Relaxed surfaces of Pd5S2 (C2/c)

Miller indices refer to the conventional cell with roughly a = 13.7 Å, b = 5.8 Å, c = 5.5 Å, beta = 97.5°. A slab's termination, or an adsorbate's site, needn't be the most stable one. Unless it was free, the lattice is the bulk crystal's, which may come from another functional.

A (110) slab (20 Pd and 8 S atoms), relaxed in RPBE with the first 12 atoms held:
28
Lattice="5.5869 0 0 -1.0762 7.401 0 0 0 24.3985" pbc="T T F"
Pd 0.635 0.074 10.336
Pd 3.815 4.776 10.297
S 0.387 3.402 10.551
Pd 4.19 2.04 11.462
Pd 1.021 5.399 11.726
S 2.406 0.445 11.839
S 3.181 4.277 12.56
Pd 3.489 6.724 12.673
Pd 1.397 2.682 12.937
S 5.199 1.32 13.848
Pd -0.635 4.648 14.062
Pd 0.696 7.347 14.101
S 3.073 2.095 7.194
Pd 3.279 4.435 7.543
Pd 1.41 0.45 7.569
S 4.269 6.373 8.329
Pd 4.923 2.27 8.627
Pd 0.654 5.083 8.748
Pd 2.125 2.543 9.335
Pd 2.42 7.209 9.596
Pd 2.091 4.914 14.802
Pd 3.462 2.179 15.064
Pd 3.857 7.04 15.65
Pd 0.663 2.452 15.772
S 0.242 5.75 16.07
Pd 4.177 4.272 16.829
Pd 2.307 0.287 16.856
S 2.514 2.627 17.205

A (110) slab (20 Pd and 8 S atoms), relaxed in RPBE with the first 18 atoms held:
28
Lattice="5.5869 0 0 -1.0762 7.401 0 0 0 24.3985" pbc="T T F"
S 3.073 2.095 5.944
Pd 1.41 0.45 6.319
Pd 3.279 4.435 6.293
S 4.269 6.373 7.079
Pd 4.923 2.27 7.377
Pd 0.654 5.083 7.498
Pd 2.125 2.543 8.085
Pd 2.42 7.209 8.346
Pd 3.815 4.776 9.047
Pd 0.635 0.074 9.086
S 0.387 3.402 9.301
Pd 4.19 2.04 10.212
Pd 1.021 5.399 10.476
S 2.406 0.445 10.589
S 3.181 4.277 11.31
Pd 3.489 6.724 11.423
Pd 1.397 2.682 11.687
S 5.199 1.32 12.598
Pd 4.881 4.651 12.848
Pd 0.624 7.353 12.758
Pd 2.041 4.936 13.554
Pd 3.43 2.146 13.798
Pd 3.858 7.034 14.413
Pd 0.631 2.448 14.519
S 0.18 5.675 14.854
Pd 2.258 0.234 15.539
Pd 4.117 4.202 15.604
S 2.474 2.554 15.956

A (110) slab with OH added as an adsorbate (1 H, 1 O, 20 Pd and 8 S atoms), relaxed in RPBE with the first 18 atoms held:
30
Lattice="5.5869 0 0 -1.0762 7.401 0 0 0 24.3985" pbc="T T F"
S 3.073 2.095 5.944
Pd 1.41 0.45 6.319
Pd 3.279 4.435 6.293
S 4.269 6.373 7.079
Pd 4.923 2.27 7.377
Pd 0.654 5.083 7.498
Pd 2.125 2.543 8.085
Pd 2.42 7.209 8.346
Pd 3.815 4.776 9.047
Pd 0.635 0.074 9.086
S 0.387 3.402 9.301
Pd 4.19 2.04 10.212
Pd 1.021 5.399 10.476
S 2.406 0.445 10.589
S 3.181 4.277 11.31
Pd 3.489 6.724 11.423
Pd 1.397 2.682 11.687
S 5.199 1.32 12.598
Pd 4.899 4.718 12.827
Pd 0.674 7.39 12.793
Pd 2.059 4.954 13.43
Pd 3.48 2.286 13.818
Pd 3.845 7.274 14.433
Pd 0.632 2.584 14.565
S 0.288 5.786 14.76
Pd 2.266 0.399 15.612
Pd 4.091 4.429 15.584
S 2.492 2.718 15.923
O 3.071 6.425 16.348
H 3.62 6.848 17.033
